Relaxed structures: Pnma GdAlO3(001) on Pnma YFeO3(100)

1 cell of GdAlO3(001) on 1 of YFeO3(100), with [100] along [001]; the film is strained by +2.2% and −0.5% in the plane and −0.3% along its normal. The learned potential PET-MAD placed the film on the substrate, for up to three pairs of terminations. DFT then relaxed up to 6 Å on each side of the interface, with the rest of the substrate held and the rest of the film rigid, and the same atoms of each slab alone.

The interface (14 Al, 16 Fe, 14 Gd, 90 O and 16 Y atoms), relaxed in r2SCAN+rVV10:
150
Lattice="5.2531 0 0 0 7.5678 0 0 0 53.76" pbc="T T F"
O 4.383 0.147 7.208
O 4.384 3.639 7.207
O 2.104 1.893 7.821
Y 5.132 5.677 7.83
Fe 2.768 0.129 8.178
Fe 2.768 3.657 8.178
O 2.956 5.675 8.153
Y 5.227 1.895 8.306
O 1.089 4.178 9.15
O 1.091 7.174 9.149
O 3.648 0.385 9.855
O 3.651 3.394 9.852
Y 2.499 5.676 10.446
O 0.587 1.892 10.604
Fe 0.037 0.031 10.831
Fe 0.037 3.754 10.832
O 4.733 5.676 10.951
Y 2.74 1.891 11.245
O 1.603 4.21 11.956
O 1.602 7.141 11.956
O 4.244 0.429 12.521
O 4.244 3.355 12.521
Y 0.099 5.676 13.221
O 2.045 1.892 13.397
Fe 2.627 0 13.614
Fe 2.627 3.784 13.614
O 3.208 5.676 13.831
Y 5.154 1.892 14.006
O 1.009 4.213 14.707
O 1.009 7.139 14.707
O 3.636 0.429 15.315
O 3.636 3.355 15.315
Y 2.527 5.676 16.016
O 0.582 1.892 16.191
Fe 0 0 16.408
Fe 0 3.784 16.408
O 4.672 5.676 16.625
Y 2.726 1.892 16.8
O 1.617 4.213 17.501
O 1.617 7.139 17.501
O 4.244 0.429 18.109
O 4.244 3.355 18.109
Y 0.099 5.676 18.81
O 2.045 1.892 18.985
Fe 2.627 0 19.202
Fe 2.627 3.784 19.202
O 3.208 5.676 19.419
Y 5.154 1.892 19.594
O 1.009 4.213 20.295
O 1.009 7.139 20.295
O 3.636 0.429 20.904
O 3.636 3.355 20.904
Y 2.527 5.676 21.604
O 0.582 1.892 21.779
Fe 0 0 21.996
Fe 0 3.784 21.996
O 4.672 5.676 22.213
Y 2.726 1.892 22.388
O 1.617 4.213 23.089
O 1.617 7.139 23.089
O 4.247 0.433 23.679
O 4.246 3.351 23.679
Y 0.106 5.676 24.389
O 2.045 1.892 24.572
Fe 2.635 3.794 24.77
Fe 2.635 7.559 24.77
O 3.218 5.676 25.004
Y 5.156 1.893 25.162
O 1.025 4.218 25.866
O 1.024 7.135 25.866
O 3.655 0.43 26.424
O 3.655 3.356 26.424
Y 2.537 5.677 27.208
O 0.547 1.893 27.39
Fe 5.247 3.818 27.531
Fe 5.247 7.536 27.531
O 4.7 5.677 27.772
Y 2.719 1.893 27.873
O 1.623 4.176 28.664
O 1.623 7.178 28.664
O 4.156 0.363 29.146
O 4.156 3.424 29.146
O 2.237 1.893 30.104
Gd 0.116 5.677 30.082
Al 2.66 3.808 30.203
Al 2.66 7.547 30.203
O 3.013 5.678 30.416
Gd 5.195 1.894 30.475
O 1.147 3.878 31.309
O 1.147 7.477 31.309
O 3.76 0.324 31.721
O 3.76 3.464 31.721
O 5.044 5.677 32.504
Gd 2.767 5.678 32.738
Gd 2.492 1.894 32.765
Al 0.005 3.859 32.819
Al 0.005 7.496 32.819
O 0.196 1.894 33.012
O 1.507 4.116 33.935
O 1.506 7.239 33.936
O 4.153 4.032 34.314
O 4.152 7.322 34.313
O 2.715 1.894 34.963
Gd 0.204 5.678 35.324
Al 2.638 0.001 35.399
Al 2.639 3.785 35.4
Gd 5.073 1.893 35.475
O 2.563 5.678 35.836
O 1.177 0.372 36.553
O 1.176 3.416 36.551
O 3.804 0.372 36.844
O 3.802 3.416 36.847
O 5.189 5.677 37.561
Gd 2.446 1.893 37.922
Al 0.012 0.002 37.998
Al 0.012 3.785 37.998
Gd 2.831 5.677 38.074
O 0.087 1.894 38.434
O 1.475 4.155 39.15
O 1.473 7.199 39.152
O 4.101 4.155 39.446
O 4.099 7.199 39.442
O 2.715 1.894 40.16
Gd 0.204 5.678 40.521
Al 2.638 0.001 40.596
Al 2.639 3.785 40.597
Gd 5.073 1.893 40.673
O 2.563 5.678 41.033
O 1.113 0.355 41.657
O 1.112 3.432 41.656
O 3.771 0.357 42.076
O 3.77 3.429 42.078
O 5.151 5.677 42.756
Gd 2.43 1.893 43.103
Al 0.026 0.006 43.176
Al 0.026 3.78 43.176
Gd 2.929 5.676 43.261
O 0.168 1.893 43.617
O 1.599 4.067 44.111
O 1.599 7.284 44.112
O 4.185 4.073 44.733
O 4.183 7.279 44.729
O 2.872 1.894 45.548
Al 2.528 3.835 45.649
Al 2.527 7.521 45.648
Gd 5.225 1.897 45.83
Gd 0.287 5.68 45.833
O 2.625 5.678 46.038
O 0.996 0.136 46.634
O 0.998 3.652 46.635

The strained slab of Pnma GdAlO3(001) alone (14 Al, 14 Gd and 42 O atoms), relaxed in r2SCAN+rVV10:
70
Lattice="5.2531 0 0 0 7.5678 0 0 0 30.72" pbc="T T F"
O 4.313 3.886 6.658
O 4.312 7.47 6.657
O 2.577 1.894 7.249
Gd 5.094 1.894 7.501
Gd 0.056 5.678 7.493
Al 2.791 0.065 7.646
Al 2.792 3.724 7.647
O 2.477 5.678 7.738
O 1.167 0.244 8.636
O 1.168 3.543 8.636
O 3.746 0.288 9.162
O 3.746 3.498 9.162
O 5.151 5.678 9.748
Gd 2.402 1.893 10.092
Al 0.02 3.789 10.166
Gd 2.823 5.677 10.196
Al 0.02 7.566 10.165
O 0.124 1.893 10.54
O 1.506 4.116 11.287
O 1.506 7.239 11.287
O 4.148 4.118 11.658
O 4.147 7.236 11.657
O 2.725 1.894 12.325
Gd 0.214 5.678 12.686
Al 2.648 0.001 12.762
Gd 5.083 1.893 12.838
Al 2.649 3.785 12.762
O 2.573 5.678 13.199
O 1.188 0.372 13.916
O 1.186 3.416 13.914
O 3.815 0.372 14.207
O 3.812 3.416 14.209
O 5.199 5.677 14.924
Gd 2.457 1.893 15.285
Al 0.022 0.002 15.361
Al 0.022 3.785 15.361
Gd 2.841 5.677 15.437
O 0.098 1.894 15.797
O 1.485 4.155 16.512
O 1.484 7.199 16.515
O 4.112 4.155 16.808
O 4.109 7.199 16.805
O 2.725 1.894 17.523
Gd 0.214 5.678 17.884
Al 2.648 0.001 17.959
Gd 5.083 1.893 18.035
Al 2.649 3.785 17.959
O 2.573 5.678 18.396
O 1.123 0.355 19.02
O 1.122 3.432 19.019
O 3.782 0.357 19.439
O 3.781 3.429 19.441
O 5.161 5.677 20.118
Al 0.036 0.006 20.539
Gd 2.441 1.893 20.465
Al 0.036 3.78 20.538
Gd 2.939 5.676 20.623
O 0.179 1.893 20.98
O 1.61 4.067 21.474
O 1.609 7.284 21.475
O 4.196 4.073 22.095
O 4.193 7.279 22.092
O 2.882 1.894 22.911
Al 2.538 3.835 23.011
Al 2.538 7.521 23.011
Gd 5.235 1.897 23.192
Gd 0.297 5.68 23.196
O 2.635 5.678 23.4
O 1.006 0.136 23.997
O 1.008 3.652 23.998

The interface (14 Al, 16 Fe, 14 Gd, 90 O and 16 Y atoms), relaxed in r2SCAN+rVV10:
150
Lattice="5.2531 0 0 0 7.5678 0 0 0 53.76" pbc="T T F"
O 4.383 0.147 7.156
O 4.384 3.639 7.155
O 2.104 1.893 7.769
Y 5.132 5.677 7.778
Fe 2.768 0.129 8.126
Fe 2.768 3.657 8.126
O 2.956 5.675 8.101
Y 5.227 1.895 8.254
O 1.089 4.178 9.098
O 1.091 7.174 9.097
O 3.648 0.385 9.803
O 3.651 3.394 9.8
Y 2.499 5.676 10.394
O 0.587 1.892 10.552
Fe 0.037 0.031 10.779
Fe 0.037 3.754 10.78
O 4.733 5.676 10.898
Y 2.74 1.891 11.193
O 1.603 4.21 11.904
O 1.602 7.141 11.903
O 4.244 0.429 12.469
O 4.244 3.355 12.469
Y 0.099 5.676 13.169
O 2.045 1.892 13.345
Fe 2.627 0 13.562
Fe 2.627 3.784 13.562
O 3.208 5.676 13.779
Y 5.154 1.892 13.954
O 1.009 4.213 14.654
O 1.009 7.139 14.654
O 3.636 0.429 15.263
O 3.636 3.355 15.263
Y 2.527 5.676 15.964
O 0.582 1.892 16.139
Fe 0 0 16.356
Fe 0 3.784 16.356
O 4.672 5.676 16.573
Y 2.726 1.892 16.748
O 1.617 4.213 17.449
O 1.617 7.139 17.449
O 4.244 0.429 18.057
O 4.244 3.355 18.057
Y 0.099 5.676 18.758
O 2.045 1.892 18.933
Fe 2.627 0 19.15
Fe 2.627 3.784 19.15
O 3.208 5.676 19.367
Y 5.154 1.892 19.542
O 1.009 4.213 20.243
O 1.009 7.139 20.243
O 3.636 0.429 20.851
O 3.636 3.355 20.851
Y 2.527 5.676 21.552
O 0.582 1.892 21.727
Fe 0 0 21.944
Fe 0 3.784 21.944
O 4.672 5.676 22.161
Y 2.726 1.892 22.336
O 1.617 4.213 23.037
O 1.617 7.139 23.037
O 4.239 0.414 23.62
O 4.245 3.364 23.616
Y 0.097 5.676 24.342
O 2.046 1.892 24.514
Fe 2.63 3.818 24.725
Fe 2.625 7.531 24.727
O 3.233 5.675 25.039
Y 5.153 1.881 25.057
O 1.047 4.248 25.84
O 1.022 7.134 25.808
O 3.646 3.325 26.312
O 3.635 0.416 26.356
O 0.515 1.902 27.265
Y 2.539 5.684 27.335
Fe 5.202 3.815 27.397
Fe 5.231 7.556 27.419
O 4.795 5.688 27.723
Y 2.689 1.867 27.772
O 1.565 7.419 28.622
O 1.393 3.911 28.776
O 3.983 3.349 28.894
O 4.135 0.444 29.014
O 2.947 5.673 29.777
Gd 0.072 2.011 30.114
Al 2.699 3.867 30.115
Gd 0.018 5.708 30.065
Al 2.707 7.494 30.117
O 2.404 1.878 30.353
O 4.09 3.99 31.347
O 1.343 7.194 31.396
O 1.441 4.119 31.485
O 3.958 7.319 31.461
O 0.139 1.885 32.348
Gd 2.764 5.666 32.641
Gd 2.525 1.872 32.733
Al 0.032 3.792 32.74
Al 0.011 7.554 32.725
O 5.201 5.666 33.123
O 3.856 0.364 33.93
O 3.82 3.429 33.881
O 1.243 0.303 34.117
O 1.213 3.464 34.156
O 2.599 5.671 34.881
Gd 5.109 1.887 35.241
Al 2.675 3.778 35.317
Al 2.675 7.562 35.317
Gd 0.24 5.67 35.393
O 2.75 1.887 35.754
O 4.136 4.149 36.471
O 4.138 7.193 36.469
O 1.509 4.149 36.762
O 1.511 7.193 36.764
O 0.124 1.887 37.479
Gd 2.867 5.67 37.84
Al 0.048 3.779 37.916
Al 0.048 7.562 37.916
Gd 2.482 1.886 37.992
O 5.226 5.671 38.352
O 3.839 0.364 39.067
O 3.84 3.408 39.07
O 1.212 0.364 39.363
O 1.214 3.408 39.36
O 2.599 5.671 40.078
Gd 5.109 1.887 40.439
Al 2.675 3.778 40.514
Al 2.675 7.562 40.515
Gd 0.24 5.67 40.59
O 2.75 1.887 40.951
O 4.203 4.144 41.585
O 4.134 7.219 41.666
O 1.502 7.169 41.917
O 1.573 4.109 42.031
O 0.113 1.921 42.642
Al 0.045 3.769 43.093
Gd 2.884 5.673 43.082
Al 0.04 7.565 43.084
Gd 2.491 1.883 43.152
O 5.224 5.652 43.545
O 3.736 3.516 44.072
O 1.261 0.45 44.315
O 3.868 0.234 44.351
O 1.17 3.462 44.775
O 2.565 5.693 45.494
Al 2.856 3.634 45.646
Al 2.34 0.044 45.657
Gd 5.127 1.75 45.8
Gd 0.133 5.525 45.764
O 2.798 1.782 46.089
O 4.342 3.843 46.639
O 0.78 7.441 46.687

The strained slab of Pnma GdAlO3(001) alone (14 Al, 14 Gd and 42 O atoms), relaxed in r2SCAN+rVV10:
70
Lattice="5.2531 0 0 0 7.5678 0 0 0 30.72" pbc="T T F"
O 4.427 0.069 6.559
O 0.921 3.718 6.597
O 2.56 5.704 7.221
Gd 0.076 5.732 7.448
Gd 5.246 1.928 7.516
Al 2.422 3.862 7.591
Al 2.896 7.498 7.572
O 2.653 1.866 7.699
O 4.101 4.018 8.532
O 1.287 7.366 8.722
O 3.883 7.253 9.019
O 1.537 3.97 9.155
O 0.042 1.892 9.776
Gd 2.509 1.844 10.141
Gd 2.738 5.633 10.105
Al 0.005 3.766 10.164
Al 5.243 7.562 10.166
O 5.233 5.651 10.522
O 3.745 3.48 11.247
O 3.873 0.366 11.419
O 1.253 0.299 11.519
O 1.127 3.45 11.669
O 2.573 5.667 12.324
Gd 5.084 1.883 12.685
Al 2.649 3.775 12.76
Gd 0.215 5.667 12.836
Al 2.649 7.559 12.761
O 2.725 1.883 13.197
O 4.11 4.145 13.914
O 4.112 7.189 13.912
O 1.483 4.146 14.205
O 1.485 7.189 14.207
O 0.098 1.883 14.922
Gd 2.841 5.667 15.283
Gd 2.457 1.882 15.435
Al 0.022 3.775 15.359
Al 0.023 7.558 15.359
O 5.2 5.667 15.795
O 3.813 0.361 16.511
O 3.814 3.405 16.513
O 1.186 0.361 16.806
O 1.188 3.405 16.803
O 2.573 5.667 17.521
Gd 5.084 1.883 17.882
Al 2.649 3.775 17.957
Gd 0.215 5.667 18.033
Al 2.649 7.559 17.958
O 2.725 1.883 18.394
O 4.177 4.141 19.028
O 4.108 7.216 19.109
O 1.477 7.166 19.36
O 1.548 4.105 19.474
O 0.088 1.917 20.085
Al 0.02 3.766 20.537
Gd 2.858 5.67 20.525
Al 0.014 7.561 20.527
Gd 2.465 1.88 20.595
O 5.198 5.648 20.988
O 3.71 3.512 21.515
O 3.842 0.231 21.795
O 1.235 0.447 21.758
O 1.144 3.458 22.218
O 2.54 5.69 22.937
Al 2.314 0.04 23.101
Al 2.83 3.63 23.089
Gd 5.101 1.747 23.244
Gd 0.108 5.522 23.207
O 2.772 1.779 23.532
O 4.316 3.839 24.082
O 0.755 7.437 24.13
